Relaxed structures: amorphous SiO2/HfO2 with an oxide layer of 75% Nb and 25% Ce

Each slab has the added oxide between SiO2 below and HfO2 above. Learned potentials melted, quenched and relaxed it. DFT then relaxed only its middle, for up to 12 steps.

A slab (Ce2Hf24Nb6O115Si24), relaxed in r2SCAN:
171
Lattice="10.5 0 0 0 10.5 0 0 0 30" pbc="T T F"
O 6.931 1.698 5.312
O 6.355 4.455 5.542
O 7.755 9.486 5.536
O 8.863 3.273 5.661
O 6.727 7.056 5.811
O 9.401 7.14 5.899
Si 7.271 3.165 5.956
Si 6.895 0.259 6.114
O 0.881 2.665 6.149
O 5.298 10.439 6.116
O 4.234 6.1 6.226
Si 8.002 7.991 6.198
Si 5.842 5.8 6.357
O 1.516 6.285 6.365
O 3.029 1.208 6.734
Si 10.006 3.238 6.798
O 3.01 3.944 6.756
Si 2.876 5.554 6.95
Si 10.464 6.344 6.905
Si 2.219 2.569 7.068
O 10.113 4.796 7.244
Si 4.367 0.51 7.319
O 7.133 3.147 7.569
O 7.339 0.576 7.672
O 8.03 8.326 7.782
O 6.109 5.636 7.944
O 9.803 2.257 8.117
O 5.075 1.674 8.222
O 10.271 7.116 8.329
O 4.183 9.731 8.281
Si 6.678 1.872 8.439
O 2.779 5.827 8.549
O 1.797 2.549 8.648
Si 8.895 7.682 8.987
Si 0.392 2.102 9.299
Si 6.371 6.101 9.419
O 5.088 7.109 9.482
O 7.877 6.626 9.683
Si 3.526 6.675 9.73
O 0.241 0.623 9.912
O 6.95 2.008 9.972
O 2.874 8.153 9.952
O 9.235 8.895 10.002
Si 3.857 9.476 9.963
O 0.144 3.308 10.341
O 6.069 4.872 10.43
O 3.105 0.199 10.791
Si 9.773 10.169 10.839
O 5.115 9.16 11.003
O 3.631 5.722 11.056
O 8.601 0.664 11.389
Si 7.639 1.944 11.408
Si 9.795 4.042 11.432
O 9.963 5.65 11.499
O 8.378 3.383 11.608
Si 5.112 5.339 11.662
O 0.012 9.627 12.144
O 1.667 2.007 12.209
O 5.832 6.719 12.165
Si 2.86 0.86 12.285
Si 5.391 8.286 12.372
O 6.579 1.916 12.575
O 5.028 4.161 12.734
O 4.126 1.672 12.835
O 0.07 3.93 12.969
Si 0.138 5.744 13.002
O 1.66 6.096 13.143
O 4.043 8.133 13.246
O 6.589 9.017 13.21
Si 5.322 2.65 13.281
Si 0.92 2.569 13.535
O 2.352 10.39 13.481
Hf 0.445 9.976 14.028
O 10.359 1.512 14.108
O 9.604 6.314 14.059
Hf 2.803 7.218 14.424
O 1.904 3.144 14.662
O 1.092 8.179 14.667
O 5.618 2.759 14.846
O 7.772 0.871 14.973
O 9.165 9.071 14.955
Nb 7.095 9.612 14.955
O 3.226 5.514 15.429
O 5.398 10.431 15.381
Nb 9.962 7.307 15.758
O 6.309 7.996 15.949
O 0.995 0.187 16.059
Nb 1.935 4.382 16.144
O 3.452 8.217 16.144
O 0.545 5.593 16.155
Hf 6.147 1.577 16.326
Ce 9.582 1.214 16.683
Ce 3.079 10.48 16.75
O 8.541 7.215 16.853
O 4.251 1.905 17.021
O 7.541 10.181 17.049
O 0.455 2.876 17.082
O 7.752 2.588 17.16
O 0.481 8.097 17.162
Nb 5 7.824 17.261
O 2.659 3.942 17.794
O 4.762 9.594 17.908
O 4.807 6.163 18.107
Hf 8.103 8.739 18.297
O 9.802 9.987 18.491
O 2.263 9.512 18.639
O 2.481 1.463 18.822
O 5.981 1.519 18.814
O 2.114 6.842 18.8
O 6.426 7.79 18.854
O 9.524 2.028 19.02
Hf 4.178 2.769 18.965
Nb 0.906 8.247 19.006
Hf 1.011 2.939 19.088
Hf 7.555 2.895 19.154
O 9.503 7.401 19.216
O 8.337 4.738 19.443
O 5.778 4.059 19.453
O 0.401 4.667 19.948
Hf 5.872 6.084 19.902
O 2.825 3.79 20.147
O 7.73 9.794 20.089
Hf 9.539 0.411 20.329
Hf 2.533 0.142 20.412
Hf 5.853 0.176 20.407
Hf 2.364 5.677 20.398
Nb 9.396 5.941 20.406
O 0.7 9.577 20.587
O 4.236 9.607 20.606
O 4.262 1.645 20.771
O 0.775 1.681 20.814
O 4.184 6.583 20.801
O 7.715 1.752 20.851
O 7.671 6.713 20.915
O 0.714 6.941 20.9
O 2.456 0.466 22.499
O 5.959 0.467 22.499
O 9.454 0.461 22.496
O 2.451 5.715 22.497
O 5.957 5.718 22.494
O 9.46 5.71 22.495
O 2.457 2.992 22.688
O 5.956 2.993 22.685
O 9.456 2.986 22.691
O 2.457 8.242 22.689
O 5.956 8.243 22.686
O 9.458 8.238 22.688
Hf 0.707 1.873 22.98
Hf 4.206 1.876 22.98
Hf 7.705 1.873 22.981
Hf 0.706 7.121 22.981
Hf 4.205 7.127 22.978
Hf 7.705 7.125 22.976
Hf 2.456 4.459 24.079
Hf 5.957 4.46 24.076
Hf 9.457 4.458 24.079
Hf 2.457 9.709 24.081
Hf 5.957 9.71 24.079
Hf 9.456 9.707 24.079
O 4.205 5.751 24.447
O 7.706 5.752 24.447
O 0.704 0.498 24.451
O 4.207 0.501 24.451
O 7.707 0.5 24.455
O 0.708 3.308 24.506
O 4.207 3.31 24.506
O 7.703 3.311 24.506
O 0.704 5.749 24.456
O 0.707 8.558 24.507
O 4.208 8.559 24.507
O 7.705 8.559 24.503

A slab (Ce2Hf24Nb6O115Si24), relaxed in r2SCAN:
171
Lattice="10.5 0 0 0 10.5 0 0 0 30" pbc="T T F"
O 0.493 5.216 5.332
O 2.573 7.153 5.52
O 10.473 7.84 5.775
O 10.097 2.412 5.935
Si 1.056 6.641 5.957
O 5.292 7.533 6.039
O 3.752 9.564 6.072
O 7.954 8.522 6.185
Si 0.107 3.94 6.324
O 7.368 5.939 6.4
Si 3.743 7.962 6.372
O 5.491 1.182 6.538
Si 6.806 7.455 6.655
Si 9.496 8.738 6.727
O 10.063 10.273 6.662
O 2.925 1.389 6.811
Si 4.159 0.345 6.964
Si 9.605 1.288 7.044
O 1.523 3.655 7.028
O 8.011 1.134 7.072
O 6.892 3.44 7.192
O 9.396 4.462 7.262
Si 7.82 4.749 7.425
Si 6.64 1.864 7.469
O 1.114 6.364 7.549
Si 2.595 2.684 7.701
O 3.295 7.754 7.936
O 3.906 3.559 8.021
O 6.683 7.696 8.267
O 9.544 8.254 8.288
O 10.08 1.79 8.538
O 5.128 5.672 8.489
O 4.412 10.347 8.5
Si 2.109 6.927 8.681
O 7.615 5.301 8.943
O 6.284 1.548 9.035
O 2.072 2.208 9.138
Si 4.027 4.717 9.142
Si 6.416 6.373 9.151
O 2.722 5.629 9.433
Si 5.258 0.484 9.727
O 1.219 7.795 9.697
Si 10.102 7.909 9.743
Si 0.734 1.631 9.758
O 1.375 0.208 10.335
O 9.487 6.53 10.327
O 5.738 7.026 10.524
O 4.493 4.036 10.552
O 6.226 9.994 10.585
O 4.019 0.902 10.71
O 3.508 8.887 10.681
O 9.654 9.067 10.771
O 0.395 2.631 10.981
Si 2.811 10.345 11.082
Si 4.531 7.812 11.346
Si 9.31 6.003 11.859
Si 0.901 3.645 12.145
Si 4.057 3.885 12.12
O 2.445 4.138 12.116
O 10.49 4.957 12.179
O 7.862 5.387 12.153
Si 6.412 9.808 12.192
O 3.743 6.8 12.298
Si 9.36 8.884 12.35
O 8.314 2.618 12.558
O 5.394 8.568 12.574
O 7.871 9.378 12.637
O 2.538 10.363 12.684
O 9.522 7.328 12.803
O 6.018 0.642 12.932
O 4.162 2.454 12.872
O 5.218 4.761 12.956
O 10.376 9.75 13.207
Nb 7.51 3.869 13.399
O 0.69 2.827 13.546
Hf 5.046 6.551 13.844
Si 5.221 1.695 13.851
Nb 1.401 10.149 14.244
O 6.232 2.809 14.401
O 6.796 7.079 14.516
O 8.558 4.273 14.899
O 1.837 8.695 15.014
O 4.601 0.865 15.063
O 10.344 0.78 15.325
Nb 0.921 2.465 15.354
O 2.241 1.051 15.526
O 4.12 5.968 15.478
O 2.275 3.743 15.78
Ce 8.199 7.527 16.088
O 8.332 9.581 16.21
Hf 8.854 0.882 16.811
O 10.29 2.882 16.773
Nb 3.094 5.136 16.801
O 9.683 5.929 16.78
Nb 3.907 0.917 16.873
O 7.614 2.451 16.945
Hf 8.397 4.351 16.915
O 6.988 5.861 16.927
O 4.734 2.527 17.163
O 1.937 6.446 17.156
O 4.918 9.852 17.158
O 2.337 1.244 18.206
O 4.312 5.019 18.297
O 7.075 8.035 18.332
O 7.27 0.517 18.403
O 9.878 0.956 18.524
O 1.864 4.183 18.465
O 10.144 7.766 18.523
Hf 0.455 5.973 18.585
Hf 6.2 2.35 18.674
O 6.974 4.242 18.702
O 9.668 4.211 18.693
Hf 6.022 6.189 18.777
O 4.661 7.837 18.78
Hf 0.708 2.547 18.939
O 4.808 0.797 19.007
Nb 5.835 9.494 18.977
O 2.1 6.272 19.944
Hf 3.329 4.38 20.128
Ce 8.768 7.934 20.061
O 2.258 9.547 20.087
Hf 8.643 0.742 20.196
Hf 3.161 0.786 20.174
O 7.454 2.414 20.328
O 4.746 2.935 20.336
Hf 8.417 4.295 20.283
O 7.381 6.099 20.251
Hf 3.264 7.848 20.259
O 2.117 2.55 20.439
O 7.261 9.66 20.372
O 9.98 2.541 20.631
O 9.969 5.928 20.561
O 4.66 6.013 20.652
O 4.748 9.511 20.652
O 9.903 9.707 20.722
O 3.561 0.841 22.304
O 8.812 0.838 22.3
O 3.561 4.345 22.307
O 8.813 4.339 22.296
O 3.561 7.841 22.307
O 8.81 7.839 22.297
O 0.841 0.838 22.504
O 6.091 0.837 22.491
O 0.842 4.336 22.501
O 6.091 4.338 22.492
O 0.841 7.839 22.502
O 6.088 7.835 22.499
Hf 4.976 2.587 22.782
Hf 10.228 2.587 22.786
Hf 4.974 6.085 22.79
Hf 10.229 6.087 22.782
Hf 4.976 9.587 22.784
Hf 10.227 9.587 22.785
Hf 2.315 0.837 23.892
Hf 7.562 0.835 23.883
Hf 2.314 4.337 23.893
Hf 7.564 4.335 23.881
Hf 2.314 7.838 23.894
Hf 7.565 7.834 23.883
O 1.169 2.588 24.318
O 3.611 2.591 24.259
O 6.418 2.585 24.305
O 8.859 2.59 24.256
O 1.168 6.088 24.313
O 3.611 6.088 24.268
O 6.419 6.083 24.311
O 8.86 6.085 24.254
O 1.17 9.588 24.317
O 3.613 9.59 24.263
O 6.419 9.588 24.306
O 8.86 9.584 24.257

A slab (Ce2Hf24Nb6O115Si24), relaxed in r2SCAN:
171
Lattice="10.5 0 0 0 10.5 0 0 0 30" pbc="T T F"
O 1.396 0.926 5.433
O 4.021 1.155 5.475
O 2.792 8.955 5.48
O 6.609 2.054 5.629
O 0.823 3.657 5.739
Si 2.76 0.124 5.894
O 9.337 1.757 5.881
O 4.261 6.503 5.93
O 4.731 3.863 6.003
Si 0.438 2.083 6.123
Si 5.057 2.26 6.161
O 1.676 6.366 6.328
Si 2.963 7.455 6.311
O 9.622 5.495 6.54
Si 7.914 2.068 6.634
Si 0.707 5.04 6.677
Si 5.08 5.308 6.729
O 6.716 5.609 6.741
O 10.231 9.262 7.046
O 8.079 3.522 7.338
Si 8.201 5.135 7.31
O 2.84 0.066 7.513
O 0.707 1.94 7.705
O 7.493 1.018 7.824
O 5.08 1.998 7.774
O 3.342 8.028 7.788
O 5.368 9.921 8.088
O 1.086 4.467 8.189
O 4.499 5.243 8.258
Si 3.788 9.513 8.281
Si 9.624 8.942 8.427
Si 6.01 0.874 8.503
O 8.019 8.458 8.566
O 8.447 5.785 8.767
Si 0.792 3.009 8.908
O 10.375 7.614 9.192
O 9.621 10.204 9.507
O 9.837 2.487 9.596
O 6.06 6.9 9.583
Si 4.799 5.899 9.693
Si 9.54 6.396 9.832
Si 7.294 7.881 9.865
O 3.523 9.502 9.876
O 5.972 1.194 10.075
Si 9.612 1.063 10.339
O 1.519 3.288 10.364
O 3.603 6.798 10.353
O 5.086 4.649 10.661
O 10.399 5.379 10.732
O 6.743 9.098 10.766
O 8.446 7.15 10.866
Si 3.421 8.284 10.932
O 0.428 0.796 11.326
O 8.311 1.193 11.293
Si 6.729 1.421 11.482
Si 0.716 4.178 11.53
O 1.952 8.49 11.594
O 6.438 2.916 12.025
O 4.496 8.636 12.106
Si 5.547 4.265 12.152
Si 6 9.214 12.184
O 1.897 4.846 12.43
Nb 1.381 10.119 12.372
O 6.171 0.285 12.551
O 10.194 3.425 12.551
O 6.326 5.586 12.727
O 2.809 0.594 13.109
O 4.301 4.02 13.128
O 6.757 8.155 13.197
Ce 9.279 7.511 13.399
O 0.196 9.354 13.441
Si 2.817 4.377 13.677
O 9.977 5.798 13.808
Si 6.258 6.716 13.896
O 2.265 2.941 14.247
Si 2.983 1.496 14.479
Ce 9.225 3.667 14.536
O 9.133 1.17 14.633
O 7.063 3.316 14.656
O 4.948 6.911 14.739
O 2.849 5.477 14.839
O 7.558 6.372 14.818
O 4.513 1.632 14.916
O 8.787 8.745 15.126
O 1.948 0.666 15.467
Nb 8.604 10.436 15.807
Nb 6.16 2.203 15.898
O 6.778 0.389 16.088
Nb 3.798 6.404 16.299
O 9.07 5.011 16.411
O 10.35 2.688 16.49
O 2.824 7.945 16.595
Nb 7.508 6.278 16.836
O 6.61 7.993 16.843
O 5.878 5.445 16.938
Nb 1.111 1.333 17.025
O 7.614 2.795 17.178
O 9.91 10.405 17.205
O 2.534 2.406 17.317
O 5.121 2.785 17.282
O 2.973 5.215 17.398
Hf 9.505 3.697 18.12
O 4.476 7.297 18.358
O 8.419 7.39 18.369
O 1.587 10.453 18.442
O 0.682 4.918 18.636
O 7.865 5.047 18.559
O 0.834 7.852 18.62
Hf 2.767 8.579 18.56
Hf 6.123 8.717 18.627
O 4.455 9.925 18.614
Hf 6.33 3.607 18.733
O 7.787 9.985 18.725
Hf 2.479 3.823 18.802
O 0.508 2.334 18.935
Hf 9.655 8.905 18.918
O 4.458 4.387 19.178
O 8.406 2.638 19.534
O 5.975 1.955 19.841
O 2.907 2.105 20.057
Hf 4.491 6.125 20.141
O 6.262 7.381 20.125
Hf 4.414 0.724 20.195
Hf 1.204 0.949 20.206
Hf 7.777 0.905 20.179
Hf 8.049 6.248 20.238
Hf 0.848 6.307 20.154
O 2.75 7.336 20.175
O 9.776 10.425 20.436
O 9.652 7.63 20.537
O 2.491 4.907 20.629
O 6.355 4.886 20.648
O 9.66 5.02 20.677
O 2.692 10.063 20.68
O 6.134 10.091 20.694
O 0.934 0.82 22.299
O 4.444 0.82 22.301
O 7.934 0.821 22.302
O 0.939 6.071 22.298
O 4.442 6.069 22.3
O 7.936 6.071 22.3
O 0.939 3.54 22.488
O 4.441 3.539 22.49
O 7.943 3.54 22.492
O 0.934 8.791 22.502
O 4.438 8.79 22.499
O 7.932 8.789 22.5
Hf 2.69 4.654 22.776
Hf 6.191 4.657 22.776
Hf 9.69 4.655 22.778
Hf 2.686 9.902 22.783
Hf 6.186 9.907 22.788
Hf 9.683 9.903 22.785
Hf 0.936 2.067 23.882
Hf 4.438 2.068 23.883
Hf 7.938 2.069 23.885
Hf 0.935 7.314 23.888
Hf 4.437 7.315 23.888
Hf 7.933 7.314 23.889
O 2.686 0.768 24.255
O 6.187 0.772 24.264
O 9.684 0.769 24.258
O 2.687 3.21 24.301
O 6.189 3.215 24.303
O 9.691 3.213 24.307
O 2.686 6.015 24.254
O 6.187 6.017 24.258
O 9.687 6.017 24.256
O 2.686 8.458 24.311
O 6.183 8.461 24.317
O 9.682 8.459 24.312

A slab (Ce2Hf24Nb6O115Si24), relaxed in r2SCAN:
171
Lattice="10.5 0 0 0 10.5 0 0 0 30" pbc="T T F"
O 1.267 0.123 5.408
O 0.49 7.967 5.513
O 6.557 0.323 5.602
O 2.345 2.781 5.58
O 9.202 10.196 5.649
O 3.813 0.568 5.72
O 9.549 5.747 5.901
Si 2.338 1.19 6.037
O 5.148 8.707 6.009
Si 0.176 9.542 5.98
O 1.743 5.409 6.065
O 7.135 4.186 6.226
O 4.388 4.452 6.293
Si 0.481 6.482 6.298
O 7.004 6.656 6.322
Si 5.132 10.328 6.265
Si 2.765 4.144 6.435
Si 7.849 10.387 6.533
Si 8.097 5.47 6.602
Si 6.256 7.944 6.94
Si 5.749 4.013 7.116
O 7.51 8.94 7.204
O 1.971 1.234 7.621
O 0.181 9.492 7.594
O 5.652 2.505 7.67
O 7.8 0.941 7.795
O 5.297 0.058 7.891
O 0.517 6.892 7.872
O 2.685 3.723 8.005
O 8.501 5.274 8.177
O 5.387 7.601 8.271
Si 6.307 1.23 8.442
O 5.978 4.854 8.507
Si 0.326 8.301 8.662
Si 2.272 2.344 8.751
Si 7.384 5.066 9.276
O 9.334 8.189 9.269
O 0.879 2.068 9.658
O 1.537 8.428 9.69
Si 5.331 8.038 9.835
O 3.34 2.55 9.994
O 6.415 1.216 10.091
O 7.636 3.74 10.13
O 6.777 8.755 10.112
O 7.66 6.352 10.201
O 4.071 8.967 10.199
Si 8.148 7.878 10.285
O 2.231 0.197 10.773
O 5.197 6.747 10.785
Si 2.557 9.118 10.753
Si 0.832 1 10.895
O 10.14 10.383 10.911
O 1.674 4.401 11.148
Si 3.09 3.551 11.269
O 4.372 4.486 11.472
Si 6.781 1.129 11.684
Si 7.909 3.931 11.719
O 8.762 8.212 11.73
O 9.463 4.281 11.831
Si 5.364 5.651 11.942
Si 9.265 9.701 12.114
O 7.92 0.073 12.215
Si 0.458 4.787 12.211
O 6.813 5 12.245
O 2.282 8.527 12.225
O 7.505 2.486 12.335
O 0.641 1.683 12.352
O 0.379 6.366 12.43
O 3 2.691 12.637
O 5.66 0.872 12.81
O 4.997 6.408 13.329
Si 1.577 2.523 13.392
O 10.085 9.401 13.494
O 0.863 3.979 13.565
Hf 1.023 7.809 13.556
O 8.384 5.782 14.344
O 2.406 6.536 14.299
Hf 6.67 1.153 14.561
O 1.782 1.841 14.803
Nb 4.117 6.54 14.969
O 8.594 0.848 15.114
O 1.603 9.112 15.286
O 5.842 2.578 15.486
O 4.086 4.799 15.515
O 10.472 7.025 15.518
O 4.462 8.482 15.476
O 6.262 10.169 15.829
Ce 9.78 9.874 15.891
Nb 8.315 6.191 15.989
O 6.126 6.693 16.187
O 8.119 8.213 16.251
O 1.379 4.152 16.387
Nb 2.996 9.247 16.503
O 3.314 0.511 16.674
Hf 2.025 2.207 16.723
O 7.663 4.441 16.655
Nb 1.054 5.913 16.671
O 2.809 6.978 16.744
Nb 6.248 8.601 16.791
O 0.679 0.667 16.974
Ce 5.419 4.045 16.999
O 9.705 5.543 17.423
O 3.605 2.821 17.886
O 4.678 8.662 18.065
O 9.863 9.412 18.184
O 2.175 8.967 18.287
O 6.625 2.783 18.378
O 7.073 9.24 18.512
Hf 8.375 4.243 18.637
O 1.466 6.077 18.55
O 4.344 5.523 18.665
O 1.248 2.134 18.783
O 7.055 5.708 18.847
Hf 3.27 7.188 18.922
Hf 1.013 10.493 18.921
O 8.722 2.345 19.461
O 5.068 0.937 19.918
Hf 3.328 2.394 19.858
Hf 8.81 9.264 19.896
O 9.989 4.43 19.962
Nb 6.61 2.146 20.129
Hf 5.763 9.208 20.128
Hf 5.686 5.508 20.216
O 10.139 0.373 20.328
O 4.949 3.537 20.326
Hf 0.517 6.153 20.314
O 4.799 7.45 20.346
O 9.874 7.654 20.279
Hf 0.056 2.495 20.379
O 2.332 0.681 20.517
O 7.392 0.338 20.659
O 2.048 3.763 20.689
O 7.323 4.006 20.685
O 2.2 7.266 20.654
O 7.329 7.976 20.664
O 0.885 2.26 22.297
O 6.132 2.266 22.303
O 0.877 5.764 22.301
O 6.129 5.76 22.288
O 0.878 9.255 22.303
O 6.132 9.255 22.296
O 3.409 2.258 22.496
O 8.658 2.262 22.491
O 3.403 5.76 22.489
O 8.656 5.762 22.5
O 3.406 9.258 22.491
O 8.657 9.263 22.504
Hf 2.294 0.508 22.782
Hf 7.545 0.512 22.786
Hf 2.293 4.009 22.78
Hf 7.542 4.013 22.781
Hf 2.288 7.509 22.785
Hf 7.544 7.511 22.781
Hf 4.878 2.26 23.885
Hf 10.129 2.262 23.88
Hf 4.879 5.759 23.873
Hf 10.127 5.761 23.888
Hf 4.878 9.257 23.878
Hf 10.13 9.261 23.89
O 6.171 7.506 24.249
O 0.922 0.511 24.253
O 3.731 0.507 24.309
O 6.171 0.509 24.254
O 8.982 0.518 24.314
O 0.922 4.013 24.253
O 3.731 4.011 24.306
O 6.172 4.016 24.253
O 8.98 4.01 24.31
O 0.921 7.512 24.263
O 3.731 7.509 24.305
O 8.979 7.512 24.315

A slab (Ce2Hf24Nb6O115Si24), relaxed in r2SCAN:
171
Lattice="10.5 0 0 0 10.5 0 0 0 30" pbc="T T F"
O 7.506 3.908 5.241
O 5.923 6.235 5.431
O 10.264 2.8 5.519
Si 8.931 3.667 6.027
Si 6.281 4.722 6.002
O 1.143 0.468 6.149
O 4.933 3.802 6.074
O 3.517 6.931 6.06
O 5.306 8.948 6.073
O 2.437 2.69 6.155
O 9.44 5.187 6.337
Si 5.055 7.336 6.296
O 4.754 1.205 6.367
Si 0.943 2.064 6.434
O 1.452 8.335 6.555
Si 3.985 2.627 6.704
O 1.377 5.684 6.88
Si 4.836 10.209 7.031
Si 2.263 7.018 7.063
Si 1.723 9.815 7.134
O 8.547 2.899 7.41
O 6.855 5.044 7.492
O 3.308 9.922 7.459
Si 10.419 5.594 7.558
O 5.298 7.05 7.884
O 0.447 2.175 8.004
O 3.798 2.827 8.308
O 10.167 6.987 8.335
O 5.816 10.239 8.337
Si 6.586 6.3 8.476
O 7.691 7.498 8.541
Si 9.658 3 8.589
O 2.628 7.058 8.643
O 1.031 9.946 8.555
O 10.247 4.505 8.741
Si 9.06 7.498 9.393
Si 4.098 2.341 9.796
O 6.004 5.711 9.838
O 9.511 8.958 9.895
O 5.548 3.027 10.049
Si 0.576 9.399 9.985
Si 5.661 10.407 9.951
O 4.264 0.763 10.06
O 9.119 2.71 10.115
Si 2.574 7.041 10.284
O 5.688 8.899 10.458
O 8.858 6.49 10.632
O 1.408 8.135 10.59
O 2.972 2.991 10.737
Si 5.834 4.426 10.759
O 0.721 0.171 10.946
O 2.262 5.532 10.856
O 6.718 0.65 10.957
O 3.863 7.416 11.184
O 7.295 4.268 11.387
Si 8.612 3.301 11.558
Si 3.039 4.339 11.646
O 4.651 4.684 11.837
Si 5.227 8.075 11.766
O 6.473 7.07 12.13
Si 1.281 0.353 12.436
O 9.426 4.41 12.443
Nb 8.205 6.272 12.423
O 2.891 0.242 12.533
Si 7.099 0.801 12.549
O 8.139 2.107 12.568
O 0.853 1.85 12.873
O 5.01 9.058 13.025
O 2.488 3.929 13.084
O 7.959 10.027 13.082
O 9.078 7.575 13.245
O 0.592 9.676 13.341
O 5.863 1.043 13.576
Si 1.735 2.751 13.92
O 7.26 5.26 13.87
Nb 4.056 10.453 14.023
O 4.154 6.209 14.146
Nb 9.424 9.509 14.211
Nb 5.506 5.112 14.618
O 2.69 1.7 14.741
O 4.984 3.379 14.695
O 0.746 3.504 14.902
Ce 9.175 3.817 14.875
O 3.103 9.191 14.861
O 9.566 0.718 14.979
O 9.596 5.631 15.36
O 9.339 8.617 15.808
O 4.511 0.651 15.912
Hf 5.886 2.14 16.111
Ce 3.205 7.238 16.069
O 7.019 4.031 16.278
O 5.36 5.899 16.405
O 7.598 1.209 16.515
O 1.285 6.982 16.524
O 1.005 0.58 16.799
Nb 9.477 1.101 16.938
Nb 2.671 1.323 16.874
O 9.66 2.873 16.943
Hf 9.814 6.891 16.997
Si 6.695 5.335 17.25
O 7.853 6.393 17.248
O 2.179 2.994 17.329
O 4.002 8.495 17.41
O 4.888 2.757 17.628
O 10.284 5.515 18.529
O 9.257 0.191 18.625
O 3.282 0.461 18.55
O 9.58 7.978 18.688
O 6.171 5.018 18.755
O 2.907 5.359 18.787
Hf 1.14 4.053 18.915
O 6.423 10.454 18.94
O 6.349 7.887 19.086
Hf 4.754 9.226 19.082
O 0.173 2.439 19.332
Hf 4.387 3.917 19.253
Hf 8.012 9.029 19.34
O 2.647 3.032 19.945
O 4.102 7.844 20.302
Hf 9.757 1.176 20.442
O 8.1 2.303 20.417
O 4.948 2.429 20.442
Hf 9.915 6.542 20.359
Hf 2.936 1.153 20.487
Hf 6.507 1.244 20.518
Hf 6.566 6.301 20.468
Hf 2.706 6.526 20.502
O 1.092 7.599 20.517
O 1.024 5.018 20.824
O 8.181 7.654 20.791
O 1.165 0.273 20.891
O 4.696 5.205 20.892
O 8.145 5.188 20.876
O 4.572 10.397 20.896
O 8.153 10.271 20.961
O 2.886 1.043 22.579
O 6.386 1.047 22.579
O 9.887 1.042 22.58
O 2.885 6.29 22.563
O 6.382 6.294 22.562
O 9.889 6.291 22.566
O 2.886 3.761 22.764
O 6.387 3.765 22.766
O 9.89 3.761 22.762
O 2.885 9.016 22.77
O 6.387 9.019 22.774
O 9.885 9.015 22.77
Hf 1.138 4.878 23.045
Hf 4.636 4.877 23.044
Hf 8.139 4.877 23.043
Hf 1.136 10.13 23.062
Hf 4.636 10.129 23.061
Hf 8.137 10.131 23.063
Hf 2.886 2.293 24.161
Hf 6.388 2.295 24.161
Hf 9.888 2.295 24.16
Hf 2.885 7.536 24.152
Hf 6.385 7.537 24.152
Hf 9.886 7.539 24.153
O 1.139 0.996 24.538
O 4.637 0.995 24.537
O 8.137 0.998 24.538
O 1.139 6.241 24.522
O 4.634 6.24 24.52
O 8.134 6.243 24.516
O 1.136 3.44 24.579
O 4.635 3.438 24.577
O 8.139 3.44 24.576
O 1.134 8.683 24.583
O 4.634 8.681 24.581
O 8.136 8.683 24.585
